Relaxed structures from a DFT study of these cases:
- MoO2Cl2 adsorbed on a full inhibitor layer of butanethiol (bound by BuSH + OH* → C4H9S* + H2O; 4.1 per nm²) on amorphous MoO3 with 4.1 OH per nm² (a model of molybdenum's native oxide)
- the reaction [C4H9S]* + MoO2Cl2 → Cl* + [C4H9S]MoO2Cl at a full inhibitor layer of butanethiol (bound by BuSH + OH* → C4H9S* + H2O; 4.1 per nm²) on amorphous MoO3 with 4.1 OH per nm² (a model of molybdenum's native oxide)
- MoO2Cl2 adsorbed on a full inhibitor layer of butanethiol (bound by BuSH + OH* → C4H9S* + H2O; 4.1 per nm²), less one molecule per cell, on amorphous MoO3 with 4.1 OH per nm² (a model of molybdenum's native oxide)
- the reaction O-H* + MoO2Cl2 → O-MoO2Cl* + HCl at a full inhibitor layer of butanethiol (bound by BuSH + OH* → C4H9S* + H2O; 4.1 per nm²), less one molecule per cell, on amorphous MoO3 with 4.1 OH per nm² (a model of molybdenum's native oxide)
- the reaction [C4H9S]* + MoO2Cl2 → Cl* + [C4H9S]MoO2Cl at a full inhibitor layer of butanethiol (bound by BuSH + OH* → C4H9S* + H2O; 4.1 per nm²), less one molecule per cell, on amorphous MoO3 with 4.1 OH per nm² (a model of molybdenum's native oxide)

They can include metastable forms and reference structures, such as a clean host or a free molecule. Learned potentials proposed many of the starting structures, and made any amorphous part.

A slab (C24H54Mo24O69S6), relaxed in r2SCAN+rVV10 with the first 43 atoms held:
177
Lattice="13 0 0 -6.5 11.2583 0 0 0 30" pbc="T T F"
O -2.151 4.494 6
O -0.95 9.185 7.229
O 8.567 1.091 7.396
Mo -2.117 4.834 7.626
O -1.539 6.527 7.747
O 6.435 5.624 7.984
O 9.152 5.327 8.115
O -0.499 4.087 8.322
O 10.257 3.019 8.43
O 5.813 8.746 8.506
O 2.169 2.164 8.592
O 3.189 4.625 8.637
Mo -1.074 8.255 8.609
O 0.763 7.199 8.722
Mo 8.963 1.84 8.828
O 2.924 8.847 8.979
O 7.749 3.328 9.081
Mo 7.602 5.463 9.164
O -2.623 8.65 9.317
O 4.824 2.537 9.488
Mo 2.947 3.269 9.6
O 0.022 9.267 9.84
O 9.829 0.616 9.915
O -0.38 1.605 9.937
O 7.693 7.056 9.885
Mo 1.635 8.255 9.87
Mo -0.291 3.282 9.985
O -5.095 9.765 10.029
O 7.378 1.193 10.089
Mo 6.277 8.704 10.109
O -2.503 11.09 10.23
Mo 6.331 2.698 10.397
O 1.331 3.843 10.587
O 6.424 4.612 10.554
O -1.199 6.78 10.633
O 5.244 7.024 10.683
O 5.21 9.742 10.908
Mo -3.538 9.984 10.949
O 9.081 5.018 10.977
O -1.529 3.874 11.064
O 2.178 7.141 11.236
O 3.85 4.557 11.278
O 2.118 9.838 11.312
O 3.04 2.067 11.519
Mo 9.007 0.252 11.625
O 9.066 2.464 11.741
Mo 4.889 5.775 11.89
O -2.719 8.585 11.938
O 5.965 2.457 12.056
Mo 9.663 4.06 12.303
Mo -1.512 7.238 12.254
O 7.323 8.295 12.381
O -4.079 10.873 12.375
O 10.298 0.207 12.688
O 7.492 0.501 12.802
O 0.141 7.75 12.756
O 0.771 1.864 12.925
O 6.147 5.143 13.04
O -2.13 5.753 12.958
O 3.919 6.668 13.097
Mo 2.701 1.621 13.164
Mo 1.956 7.13 13.224
O 11.106 3.102 13.52
O 4.549 0.814 13.648
O 8.607 4.437 13.641
Mo 6.278 1.218 13.955
O 3.102 3.016 14.014
O 1.488 5.715 14.017
Mo 7.154 8.439 14.097
Mo -0.529 2.19 14.193
O 2.208 8.366 14.35
O -1.917 8.127 14.362
O 5.658 9.362 14.406
O 6.594 2.905 14.598
O 6.985 6.797 14.8
O 1.963 0.623 14.948
Mo 6.665 4.817 14.885
O -4.423 9.116 14.913
O 11.897 0.717 15.016
O 6.649 0.333 15.339
O 0.216 3.141 15.365
O 3.074 10.792 15.484
O 5.178 4.901 15.63
Mo 4.619 10.322 15.912
Mo -2.435 8.266 16.002
O 7.784 4.807 16.314
H 3.149 5.757 16.347
O -3.329 6.628 16.252
S -2.231 10.724 16.447
Mo -4.748 11.056 16.53
S 4.247 8.127 16.608
H 1.871 8.255 16.632
O 6.627 10.316 16.623
H 1.512 5.356 16.738
H 7.29 2.306 16.822
S 9.632 2.69 16.853
O -1.054 8.002 16.936
S -1.151 4.981 17.034
H 2.964 3.418 17.23
Mo 9.55 4.993 17.208
C 2.49 5.536 17.19
C 2.613 8.083 17.416
H 8.2 0.956 17.496
C 8.062 2.039 17.544
H 7.7 7.005 17.558
O 1.708 1.017 17.698
H -1.012 2.764 17.814
H 0.554 3.571 17.806
H 6.643 8.379 17.759
C 3.015 4.289 17.886
S -4.08 9.025 17.933
H -0.394 10.952 17.875
C -0.486 3.681 18.11
C 2.424 6.748 18.12
H 2.582 8.933 18.106
C -1.445 10.768 18.116
S 4.159 11.121 18.067
H 4.06 4.431 18.18
C 7.524 7.892 18.168
H 4.659 1.567 18.633
H 1.453 6.785 18.63
H -1.527 9.775 18.554
H 2.45 4.057 18.796
O 9.21 5.128 18.847
C 7.684 2.498 18.94
H 7.508 3.576 18.943
H 3.182 6.652 18.906
C 4.489 0.565 19.043
H 5.231 9.235 18.976
H 3.406 0.451 19.12
H 6.252 10.67 19.138
H 6.717 2.042 19.168
H 6.452 5.6 19.209
H 5.295 6.905 19.263
C 5.234 10.294 19.262
C -0.618 3.915 19.601
C 7.322 7.517 19.628
H 9.687 2.447 19.715
C 6.186 6.508 19.761
H -1.664 4.1 19.866
H -0.057 4.811 19.89
H -0.626 1.812 19.994
C 8.684 2.14 20.031
H 8.243 7.095 20.04
H 8.722 1.05 20.141
H 0.957 2.537 20.119
H 7.096 8.416 20.212
H 2.662 10.01 20.222
C 5.082 0.446 20.446
H 6.177 0.448 20.404
C -0.098 2.698 20.363
C 4.711 10.468 20.683
H 3.595 8.635 20.777
H 11.065 0.272 20.905
H -1.703 10.734 20.865
H 4.893 2.545 20.959
C 3.42 9.704 20.951
C 5.862 6.166 21.208
H 8.37 3.882 21.267
H 5.047 5.442 21.273
H 3.5 1.565 21.413
C 4.591 1.569 21.35
C 8.341 2.794 21.361
H 5.491 10.116 21.37
H 7.339 2.514 21.696
H 6.731 5.739 21.715
H 5.561 7.059 21.763
C -0.284 2.825 21.868
H 9.046 2.507 22.144
H -1.339 2.961 22.12
H 0.262 3.687 22.26
H 4.988 1.476 22.362
H 0.074 1.937 22.392
C 2.894 9.928 22.36
H 1.976 9.365 22.539
H 2.675 10.986 22.528
H 3.627 9.62 23.11

A slab (C24Cl2H54Mo25O71S6), relaxed in r2SCAN+rVV10 with the first 43 atoms held:
182
Lattice="13 0 0 -6.5 11.2583 0 0 0 30" pbc="T T F"
O -2.151 4.494 6
O -0.95 9.185 7.229
O 8.567 1.091 7.396
Mo -2.117 4.834 7.626
O -1.539 6.527 7.747
O 6.435 5.624 7.984
O 9.152 5.327 8.115
O -0.499 4.087 8.322
O 10.257 3.019 8.43
O 5.813 8.746 8.506
O 2.169 2.164 8.592
O 3.189 4.625 8.637
Mo -1.074 8.255 8.609
O 0.763 7.199 8.722
Mo 8.963 1.84 8.828
O 2.924 8.847 8.979
O 7.749 3.328 9.081
Mo 7.602 5.463 9.164
O -2.623 8.65 9.317
O 4.824 2.537 9.488
Mo 2.947 3.269 9.6
O 0.022 9.267 9.84
O 9.829 0.616 9.915
O -0.38 1.605 9.937
O 7.693 7.056 9.885
Mo 1.635 8.255 9.87
Mo -0.291 3.282 9.985
O -5.095 9.765 10.029
O 7.378 1.193 10.089
Mo 6.277 8.704 10.109
O -2.503 11.09 10.23
Mo 6.331 2.698 10.397
O 1.331 3.843 10.587
O 6.424 4.612 10.554
O -1.199 6.78 10.633
O 5.244 7.024 10.683
O 5.21 9.742 10.908
Mo -3.538 9.984 10.949
O 9.081 5.018 10.977
O -1.529 3.874 11.064
O 2.178 7.141 11.236
O 3.85 4.557 11.278
O 2.118 9.838 11.312
O 3.025 2.063 11.503
Mo 9.001 0.251 11.619
O 9.083 2.464 11.717
Mo 4.888 5.774 11.896
O -2.678 8.613 11.981
O 5.961 2.468 12.056
Mo 9.678 4.055 12.286
Mo -1.509 7.228 12.256
O 7.39 8.294 12.308
O -4.084 10.893 12.357
O 10.294 0.205 12.677
O 7.496 0.527 12.802
O 0.14 7.734 12.765
O -2.133 5.729 12.94
O 0.778 1.91 12.986
O 6.16 5.195 13.045
O 3.882 6.632 13.111
Mo 2.717 1.663 13.166
Mo 1.903 6.948 13.222
O 11.099 3.081 13.535
O 4.539 0.84 13.641
O 8.611 4.407 13.631
O 1.377 5.421 13.714
Mo 6.272 1.253 13.944
O 3.152 3.087 13.947
Mo 7.233 8.43 14.026
Mo -0.567 2.143 14.224
O 5.699 9.287 14.336
O -1.902 7.949 14.467
O 6.578 2.931 14.59
O 2.056 7.945 14.582
O 7.254 6.78 14.771
O -4.432 9.265 14.793
O 11.824 0.607 14.907
Mo 6.813 4.849 14.877
O 2.011 0.717 14.983
O 6.638 0.365 15.328
O 3.03 10.538 15.402
O 0.075 3.013 15.517
O 5.344 5.028 15.648
Mo 4.616 10.214 15.818
H 2.99 5.468 15.895
Mo -2.264 8.053 16.149
O 7.916 4.715 16.317
S -2.168 10.5 16.334
O -3.155 6.417 16.441
S 4.462 7.941 16.356
H 2.476 3.068 16.455
Mo -4.675 10.98 16.468
O 6.643 10.407 16.584
H 7.277 2.228 16.717
H 1.519 5.304 16.813
C 2.607 5.188 16.878
H 4.057 3.593 17.04
O -0.846 7.851 17.042
S 9.6 2.52 17.059
H 2.173 7.882 17.052
C 2.979 3.737 17.152
Mo 9.582 4.82 17.401
S -1.114 4.76 17.492
C 3.118 7.613 17.533
H 8.011 0.897 17.611
C 7.92 1.985 17.562
H 7.637 6.83 17.666
H 6.634 8.261 17.724
H -0.261 10.536 17.682
O 1.996 0.786 17.774
H 5.303 0.776 17.785
S -4.073 8.861 17.768
C 3.165 6.141 17.929
C -1.257 10.947 17.863
H -0.157 2.679 18.006
S 4.025 10.922 17.952
H 2.714 3.419 18.163
H 4.2 5.862 18.153
C 7.515 7.792 18.164
H 3.27 8.289 18.384
C -0.591 3.45 18.653
H 12.699 0.097 18.845
H 7.243 3.635 18.773
C 7.365 2.552 18.854
H 2.612 6.034 18.872
H 6.348 2.159 18.961
O 9.085 5.011 19.002
H 1.262 4.431 19.1
H 5.695 9.686 19.098
H -1.465 3.043 19.16
H -1.916 9.444 19.246
C -1.796 10.526 19.215
C 5.364 10.725 19.156
H -2.786 10.964 19.374
C 0.445 3.955 19.642
H 6.183 5.847 19.568
H 5.246 7.326 19.56
C 7.369 7.634 19.672
H 1.381 2.036 19.861
H 9.209 2.544 19.947
C 6.115 6.843 20.023
C 8.177 2.215 20.095
H 8.251 7.135 20.08
H 7.328 8.624 20.143
H 8.214 1.126 20.218
H 0.124 10.486 20.191
H 5.799 0.77 20.311
H 0.011 4.734 20.277
Cl -1.691 6.959 20.342
C -0.859 10.948 20.344
H 2.912 10.21 20.381
C 0.988 2.826 20.51
H 11.036 0.858 20.58
C 4.872 11.073 20.555
H 2.927 3.718 20.882
H 0.166 2.386 21.086
H 4.111 9.125 21.056
C 3.762 10.165 21.069
H 7.597 3.962 21.224
H 5.735 11.012 21.229
C 7.611 2.876 21.342
C 2.083 3.317 21.449
O -2.262 3.919 21.445
H 6.585 2.552 21.538
C 5.895 6.714 21.523
H 4.973 6.171 21.743
C -1.407 10.569 21.714
H -1.563 9.491 21.791
H -2.369 11.055 21.894
Mo -2.3 5.52 21.954
H 6.722 6.184 21.998
H 5.824 7.699 21.994
H 2.458 2.513 22.085
H 1.715 4.113 22.103
H 8.208 2.647 22.227
O 9.13 5.849 22.447
H 9.429 0.316 22.484
C 3.308 10.549 22.47
H -0.724 10.868 22.511
H 2.513 9.893 22.828
H 4.135 10.492 23.181
Cl -0.914 5.747 23.713

A slab (C20ClH45Mo24O69S5), relaxed in r2SCAN+rVV10 with the first 43 atoms held:
164
Lattice="13 0 0 -6.5 11.2583 0 0 0 30" pbc="T T F"
O -2.151 4.494 6
O -0.95 9.185 7.229
O 8.567 1.091 7.396
Mo -2.117 4.834 7.626
O -1.539 6.527 7.747
O 6.435 5.624 7.984
O 9.152 5.327 8.115
O -0.499 4.087 8.322
O 10.257 3.019 8.43
O 5.813 8.746 8.506
O 2.169 2.164 8.592
O 3.189 4.625 8.637
Mo -1.074 8.255 8.609
O 0.763 7.199 8.722
Mo 8.963 1.84 8.828
O 2.924 8.847 8.979
O 7.749 3.328 9.081
Mo 7.602 5.463 9.164
O -2.623 8.65 9.317
O 4.824 2.537 9.488
Mo 2.947 3.269 9.6
O 0.022 9.267 9.84
O 9.829 0.616 9.915
O -0.38 1.605 9.937
O 7.693 7.056 9.885
Mo 1.635 8.255 9.87
Mo -0.291 3.282 9.985
O -5.095 9.765 10.029
O 7.378 1.193 10.089
Mo 6.277 8.704 10.109
O -2.503 11.09 10.23
Mo 6.331 2.698 10.397
O 1.331 3.843 10.587
O 6.424 4.612 10.554
O -1.199 6.78 10.633
O 5.244 7.024 10.683
O 5.21 9.742 10.908
Mo -3.538 9.984 10.949
O 9.081 5.018 10.977
O -1.529 3.874 11.064
O 2.178 7.141 11.236
O 3.85 4.557 11.278
O 2.118 9.838 11.312
Mo 9.035 0.245 11.631
O 3.041 2.075 11.563
O 9.084 2.45 11.703
Mo 4.885 5.78 11.881
O -2.725 8.569 11.996
O 5.992 2.492 12.069
Mo 9.688 4.04 12.277
Mo -1.539 7.202 12.261
O 7.222 8.252 12.253
O -4.07 10.907 12.339
O 10.314 0.18 12.702
O 7.532 0.533 12.801
O 0.084 7.762 12.83
O -2.083 5.66 12.912
O 6.168 5.164 13.056
O 3.929 6.669 13.075
Mo 2.787 1.676 13.248
O 0.872 1.995 13.167
Mo 1.95 7.215 13.22
O 11.087 3.007 13.494
O 4.648 0.809 13.642
O 8.647 4.408 13.637
Mo 6.343 1.28 13.956
O 3.305 3.084 14.007
Mo 7.162 8.431 13.977
O 1.569 5.826 14.101
O 2.353 8.493 14.241
Mo -0.554 2.217 14.32
O 5.652 9.272 14.428
O -2.172 7.715 14.534
O -4.49 9.332 14.532
O 6.635 2.987 14.614
Mo 6.782 4.889 14.816
O 7.267 6.77 14.765
O 2.287 0.636 15.002
O 11.989 0.643 15.005
O 6.764 0.439 15.352
O -0.079 3.214 15.595
O 5.37 5.035 15.687
O 3.219 10.752 15.739
O 0.147 7.887 15.812
Mo 4.791 10.247 16.016
Mo -1.493 7.774 16.129
O -2.105 5.764 16.244
O 8.019 4.791 16.307
H 3.031 5.606 16.262
S -1.854 10.178 16.292
Mo -4.407 10.763 16.417
S 4.437 8.013 16.577
O 6.866 10.333 16.574
H 7.77 2.14 16.75
H 2.21 3.342 16.853
H 1.395 5.701 16.866
S 10.109 2.536 16.98
Mo 9.689 4.764 17.04
C 2.424 5.476 17.162
H 2.139 8.234 17.167
S -3.897 8.506 17.402
H 5.729 0.542 17.586
H 8.603 0.856 17.63
C 8.453 1.936 17.574
C 2.532 4.033 17.631
H 7.573 6.651 17.685
C 3.023 7.898 17.718
H 0.016 10.227 17.706
O 2.383 0.493 17.755
H 6.778 8.196 17.793
C -0.945 10.742 17.79
H 3.566 3.786 17.894
C 7.661 7.647 18.117
C 2.871 6.472 18.225
S 4.46 10.979 18.199
H 1.911 3.85 18.514
Cl -0.935 7.307 18.457
H 3.214 8.619 18.524
O 9.511 5.207 18.653
H 3.82 6.144 18.666
H 7.698 3.556 18.792
C 7.932 2.492 18.887
H 2.135 6.495 19.039
H -6.289 10.981 18.994
H 6.969 1.996 19.058
H 5.924 9.41 19.187
H -2.104 9.576 19.187
C -1.576 10.53 19.154
H 4.186 0.055 19.341
C 5.793 10.486 19.316
C 7.758 7.58 19.633
H 9.814 2.724 19.896
H 6.618 5.773 19.851
H 8.703 7.111 19.919
H 5.644 7.224 19.877
H 7.784 8.597 20.042
H 0.192 9.71 20.047
C 8.836 2.272 20.091
H 6.584 0.199 20.195
H 9.009 1.198 20.219
C 6.592 6.801 20.232
C -0.504 10.533 20.243
H 3.371 10.186 20.641
H 11.719 0.637 20.841
C 5.423 10.822 20.755
H 8.082 3.943 21.237
H 4.472 8.953 21.221
C 4.24 10.023 21.287
C 8.234 2.868 21.356
H 6.306 10.626 21.375
H 7.265 2.416 21.582
C -1.107 10.382 21.632
H -1.669 9.448 21.707
C 6.618 6.793 21.754
H -1.793 11.202 21.853
H 7.547 6.356 22.126
H 6.555 7.811 22.149
H 8.883 2.717 22.219
H 5.786 6.221 22.168
H -0.336 10.373 22.405
C 3.885 10.391 22.72
H 10.112 0.188 22.793
H 3.043 9.802 23.086
H 4.73 10.221 23.392

A slab (C20Cl2H46Mo25O72S5), relaxed in r2SCAN+rVV10 with the first 43 atoms held:
170
Lattice="13 0 0 -6.5 11.2583 0 0 0 30" pbc="T T F"
O -2.151 4.494 6
O -0.95 9.185 7.229
O 8.567 1.091 7.396
Mo -2.117 4.834 7.626
O -1.539 6.527 7.747
O 6.435 5.624 7.984
O 9.152 5.327 8.115
O -0.499 4.087 8.322
O 10.257 3.019 8.43
O 5.813 8.746 8.506
O 2.169 2.164 8.592
O 3.189 4.625 8.637
Mo -1.074 8.255 8.609
O 0.763 7.199 8.722
Mo 8.963 1.84 8.828
O 2.924 8.847 8.979
O 7.749 3.328 9.081
Mo 7.602 5.463 9.164
O -2.623 8.65 9.317
O 4.824 2.537 9.488
Mo 2.947 3.269 9.6
O 0.022 9.267 9.84
O 9.829 0.616 9.915
O -0.38 1.605 9.937
O 7.693 7.056 9.885
Mo 1.635 8.255 9.87
Mo -0.291 3.282 9.985
O -5.095 9.765 10.029
O 7.378 1.193 10.089
Mo 6.277 8.704 10.109
O -2.503 11.09 10.23
Mo 6.331 2.698 10.397
O 1.331 3.843 10.587
O 6.424 4.612 10.554
O -1.199 6.78 10.633
O 5.244 7.024 10.683
O 5.21 9.742 10.908
Mo -3.538 9.984 10.949
O 9.081 5.018 10.977
O -1.529 3.874 11.064
O 2.178 7.141 11.236
O 3.85 4.557 11.278
O 2.118 9.838 11.312
O 3.019 2.065 11.47
Mo 9.003 0.253 11.627
O 9.075 2.456 11.741
Mo 4.89 5.772 11.887
O -2.708 8.585 11.934
O 5.975 2.458 12.055
Mo 9.662 4.059 12.301
Mo -1.512 7.22 12.256
O 7.341 8.331 12.439
O -4.09 10.885 12.365
O 10.295 0.201 12.686
O 7.501 0.495 12.849
O 0.146 7.723 12.766
O -2.121 5.715 12.932
O 0.785 1.941 12.991
O 6.158 5.141 13.031
Mo 2.72 1.664 13.134
O 3.916 6.653 13.098
Mo 1.933 7.035 13.232
O 4.531 0.817 13.57
O 11.102 3.1 13.555
O 8.597 4.424 13.633
O 3.174 3.069 13.938
O 1.459 5.543 13.862
Mo 6.245 1.176 13.977
Mo 7.17 8.438 14.155
Mo -0.526 2.231 14.257
O -1.95 7.993 14.301
O 2.167 8.133 14.497
O 5.739 9.414 14.513
O 6.588 2.863 14.615
O 6.957 6.8 14.796
O 2.068 0.685 14.922
Mo 6.649 4.776 14.866
O 11.923 0.719 15.043
O -4.429 9.108 15.078
O 6.502 0.265 15.365
O 0.15 3.173 15.477
O 3.096 10.662 15.453
O 5.159 4.887 15.597
Mo -2.387 8.26 15.942
O -2.434 10.266 16.01
Mo 4.647 10.393 15.979
H 3.092 5.823 16.238
O 7.767 4.839 16.281
O -3.34 6.681 16.297
Mo -4.428 10.953 16.401
O -6.114 10.596 16.739
H -1.807 10.615 16.704
H 7.186 2.332 16.835
H 1.441 5.678 16.771
O -0.969 8.02 16.808
S 4.502 8.193 16.76
H 2.488 3.448 16.871
H 2.121 8.332 16.918
S 9.522 2.733 17.017
C 2.478 5.606 17.116
S -1.23 5.018 17.308
Mo 9.47 5.05 17.286
H 8.044 1.017 17.63
C 7.903 2.101 17.622
C 2.795 4.199 17.6
C 2.904 8.068 17.634
O 2.629 0.713 17.672
H 3.869 4.082 17.771
H 7.694 7.271 17.955
S 4.087 11.208 18.07
C 2.735 6.662 18.187
S -3.762 9.039 18.169
H 6.884 8.792 18.273
H 2.917 8.837 18.416
H 0.285 3.66 18.464
Cl -1.095 10.866 18.54
H -1.367 3.022 18.587
H 2.304 3.973 18.552
C 7.705 8.158 18.593
C -0.75 3.925 18.681
H 3.624 6.394 18.77
H 7.203 3.674 18.914
O 9.009 5.235 18.885
H 1.898 6.688 18.898
C 7.421 2.604 18.968
H 5.212 9.45 19.127
H 6.464 2.106 19.155
H 6.196 10.918 19.152
C 5.193 10.53 19.323
H 6.519 5.948 19.766
H 5.492 7.362 19.85
Mo -3.219 10.995 19.828
H 9.366 2.713 19.877
C 8.371 2.325 20.123
C -0.909 4.574 20.052
H -1.89 5.052 20.118
C 7.595 7.788 20.061
O -4.903 11.056 20.056
H 8.48 1.241 20.241
H -0.161 5.365 20.159
H 0.714 2.224 20.303
C 6.378 6.896 20.297
H 8.5 7.272 20.392
H 2.643 10.265 20.379
Cl 3.887 1.854 20.476
H 7.511 8.702 20.657
C 4.694 10.823 20.729
H 11.024 0.64 20.848
H 3.642 8.975 21.022
H -1.588 2.837 21.116
O -2.688 10.017 21.08
C 3.436 10.05 21.104
C 0.57 2.836 21.197
H 1.399 3.546 21.245
C -0.767 3.561 21.187
H 7.797 4.035 21.311
C 7.885 2.951 21.422
H 5.51 10.566 21.414
H 6.902 2.562 21.701
C 6.127 6.638 21.776
H 5.283 5.962 21.924
H 0.657 2.167 22.055
H -0.911 4.09 22.133
H 8.572 2.755 22.247
H 7.002 6.189 22.25
H 5.91 7.571 22.303
C 2.946 10.381 22.506
H 9.207 0.185 22.591
H 2.047 9.817 22.758
H 3.709 10.152 23.253

A slab (C20Cl2H46Mo25O72S5), relaxed in r2SCAN+rVV10 with the first 43 atoms held:
170
Lattice="13 0 0 -6.5 11.2583 0 0 0 30" pbc="T T F"
O -2.151 4.494 6
O -0.95 9.185 7.229
O 8.567 1.091 7.396
Mo -2.117 4.834 7.626
O -1.539 6.527 7.747
O 6.435 5.624 7.984
O 9.152 5.327 8.115
O -0.499 4.087 8.322
O 10.257 3.019 8.43
O 5.813 8.746 8.506
O 2.169 2.164 8.592
O 3.189 4.625 8.637
Mo -1.074 8.255 8.609
O 0.763 7.199 8.722
Mo 8.963 1.84 8.828
O 2.924 8.847 8.979
O 7.749 3.328 9.081
Mo 7.602 5.463 9.164
O -2.623 8.65 9.317
O 4.824 2.537 9.488
Mo 2.947 3.269 9.6
O 0.022 9.267 9.84
O 9.829 0.616 9.915
O -0.38 1.605 9.937
O 7.693 7.056 9.885
Mo 1.635 8.255 9.87
Mo -0.291 3.282 9.985
O -5.095 9.765 10.029
O 7.378 1.193 10.089
Mo 6.277 8.704 10.109
O -2.503 11.09 10.23
Mo 6.331 2.698 10.397
O 1.331 3.843 10.587
O 6.424 4.612 10.554
O -1.199 6.78 10.633
O 5.244 7.024 10.683
O 5.21 9.742 10.908
Mo -3.538 9.984 10.949
O 9.081 5.018 10.977
O -1.529 3.874 11.064
O 2.178 7.141 11.236
O 3.85 4.557 11.278
O 2.118 9.838 11.312
O 3.021 2.06 11.455
Mo 9.011 0.252 11.628
O 9.074 2.452 11.736
Mo 4.893 5.77 11.892
O -2.716 8.586 11.945
O 5.983 2.447 12.056
Mo 9.665 4.055 12.296
Mo -1.508 7.235 12.256
O 7.282 8.289 12.394
O -4.104 10.885 12.353
O 10.304 0.196 12.685
O 0.154 7.749 12.747
O 7.518 0.488 12.884
O 0.773 1.921 12.922
O -2.134 5.745 12.947
Mo 2.701 1.66 13.118
O 6.118 5.104 13.068
O 3.93 6.682 13.089
Mo 1.969 7.163 13.232
O 4.536 0.824 13.504
O 11.1 3.114 13.528
O 8.591 4.417 13.622
O 3.15 3.067 13.922
Mo 6.229 1.181 13.955
O 1.518 5.762 14.058
Mo 7.15 8.408 14.118
Mo -0.507 2.249 14.202
O -1.87 8.072 14.342
O 2.246 8.415 14.337
O 5.725 9.399 14.52
O 6.599 2.841 14.595
O 6.972 6.761 14.818
O 2.127 0.657 14.882
Mo 6.706 4.785 14.893
O -4.424 9.065 14.913
O 11.988 0.75 15.024
O 6.351 0.243 15.376
O 0.237 3.218 15.359
O 3.181 10.843 15.572
O 5.253 4.832 15.71
H -1.639 10.809 15.935
Mo -2.307 8.267 16
Mo 4.733 10.42 16.004
O -2.451 10.283 16.121
O 7.899 4.771 16.258
O -3.172 6.62 16.286
Mo -4.431 11.012 16.436
H 7.53 2.343 16.533
H 3.24 5.875 16.48
S 4.351 8.228 16.697
H 1.986 8.419 16.692
O 6.874 10.555 16.664
H 1.588 5.494 16.838
S 9.817 2.694 16.879
O -0.881 8.052 16.863
H 8.328 0.894 17.117
S -1.06 5.004 17.198
Mo 9.629 4.977 17.238
C 8.196 1.961 17.305
C 2.556 5.683 17.31
H 3.033 3.561 17.451
H 7.815 7.032 17.525
C 2.708 8.236 17.494
O 2.378 0.906 17.625
H 6.821 8.454 17.742
H -0.875 2.746 17.837
H 5.707 2.887 17.907
H 0.674 3.591 17.874
S -3.888 8.987 17.958
H 5.808 1.149 18.114
C 3.056 4.462 18.068
C -0.368 3.655 18.187
C 2.47 6.918 18.209
C 7.667 7.909 18.157
H 2.684 9.094 18.175
S 4.331 11.208 18.168
H 4.089 4.618 18.393
C 6.071 2.103 18.581
C 7.594 2.217 18.677
H 1.48 6.98 18.678
O 9.159 5.075 18.846
O -1.256 10.29 18.948
H 7.856 3.21 19.049
H 2.462 4.273 18.968
H 3.193 6.826 19.029
H 5.358 9.271 19.005
H 6.504 5.61 19.126
H 5.377 6.946 19.133
H 6.439 10.662 19.169
C 5.412 10.321 19.319
H 7.992 1.496 19.398
C 7.402 7.505 19.598
C -0.497 3.789 19.691
C 6.235 6.525 19.669
H 4.297 2.126 19.822
C 5.38 2.222 19.929
H -0.256 1.679 19.964
H -1.555 3.84 19.972
H -0.034 4.724 20.025
H 8.292 7.047 20.033
H 1.234 2.573 20.108
H 7.18 8.396 20.195
Cl -1.849 7.366 20.29
Mo -1.957 9.63 20.322
C 0.172 2.599 20.374
H 5.589 3.19 20.394
H 2.83 10.22 20.413
H 5.725 1.447 20.618
H 3.691 8.727 20.739
C 4.939 10.474 20.758
H 11.369 0.275 21.025
C 3.613 9.779 21.04
Cl -3.867 10.692 20.962
H 4.985 5.513 21.128
C 5.841 6.19 21.099
H 5.72 10.05 21.401
H 6.667 5.712 21.632
O -0.9 10.017 21.566
H 5.57 7.094 21.652
C 0.01 2.62 21.886
H -1.046 2.614 22.168
H 0.486 1.754 22.35
H 0.46 3.517 22.317
C 3.207 9.871 22.503
H 2.249 9.383 22.682
H 3.112 10.914 22.816
H 3.953 9.4 23.148
